Relaxed point defects in CaVO2 (R-3m)

Each is one defect in a periodic cell, named by the atoms that it adds and removes. Nearby atoms may have rearranged, and its site needn't be the most stable one. Unless it was free, the lattice is the bulk crystal's, which may come from another functional.

One V vacancy (Ca24O48V23, net moment 1 μB), relaxed in r2SCAN+U:
95
Lattice="0 9.3593 5.1538 -6.4388 -7.4737 5.1284 0 -14.9474 10.2569" pbc="T T T"
Ca 0 0 0.011
V -0.026 -3.734 2.566
V -1.566 -0.938 2.586
V -0.025 1.874 2.603
O -1.618 -2.809 3.728
Ca -4.818 -4.668 5.133
Ca -1.591 -4.668 5.133
Ca -3.254 -1.885 5.07
Ca -3.254 -7.451 5.195
Ca -1.584 0.896 5.224
O -6.417 -9.345 6.535
O -3.189 -9.341 6.523
O -1.618 -6.528 6.537
O -4.838 -0.936 6.538
O -4.853 -6.517 6.564
O -3.155 -3.703 6.564
O -0.013 -3.724 6.554
O -1.76 -1.135 6.575
O -3.181 1.884 6.554
O -0.114 2.089 6.558
O -1.627 4.615 6.581
V -4.798 -8.397 7.724
V -1.566 -8.398 7.68
V -3.245 -5.576 7.722
V -0.026 -5.603 7.699
V -4.789 -2.787 7.704
V -1.57 -2.754 7.705
V -3.249 0.011 7.71
V -1.57 2.777 7.714
O -1.599 -10.277 8.833
O -1.627 -4.592 8.838
O -1.76 1.158 8.844
O -4.855 -10.273 8.859
O -6.418 -7.464 8.91
O -3.209 -7.437 8.868
O -4.832 -4.659 8.888
O -0.114 -2.066 8.861
O -3.181 -1.862 8.865
O -6.413 -1.835 8.859
O -4.838 0.959 8.881
O -3.155 3.726 8.855
O -0.013 3.747 8.865
Ca -3.191 -9.345 10.235
Ca -6.435 -3.687 10.223
Ca -1.584 -0.873 10.195
Ca -3.191 -14.939 10.288
Ca -4.817 -12.142 10.261
Ca -1.591 -12.142 10.261
Ca -6.414 -9.31 10.338
Ca 0 -9.337 10.254
Ca -1.617 -6.533 10.269
Ca -3.228 -3.717 10.305
Ca -4.818 -0.909 10.287
Ca -4.867 -6.545 10.407
O -6.418 -16.82 11.612
O -4.716 -8.471 11.601
O -3.209 -16.847 11.654
O -4.855 -14.011 11.663
O -1.599 -14.007 11.689
O -3.19 -11.218 11.665
O -1.603 -8.407 11.659
O -3.19 -5.583 11.688
O -4.848 -2.777 11.681
O -1.628 -2.771 11.668
V -4.798 -15.887 12.798
V -3.241 -13.081 12.838
V -4.807 -10.256 12.814
V -1.572 -10.271 12.822
V -3.247 -7.462 12.838
V -0.027 -7.462 12.838
V -0.025 -1.851 12.816
V -3.241 -1.844 12.838
V -4.807 -4.669 12.862
V -1.572 -4.654 12.854
O -4.853 -17.767 13.958
O -6.417 -14.939 13.987
O -3.189 -14.943 13.999
O -1.628 -12.154 14.008
O -4.848 -12.147 13.995
O -3.19 -9.342 13.988
O -1.603 -6.518 14.017
O -3.19 -3.706 14.011
O -4.716 -6.454 14.074
Ca -4.867 -8.38 15.269
Ca -6.414 -5.615 15.338
Ca -4.818 -14.016 15.389
Ca -3.228 -11.207 15.371
Ca -1.617 -8.392 15.407
Ca -6.435 -11.238 15.453
O -6.399 -18.681 16.795
O -6.413 -13.09 16.817
O -4.832 -10.265 16.788
V -4.789 -12.138 17.971
V -3.245 -9.349 17.954
O -6.399 -11.191 19.138
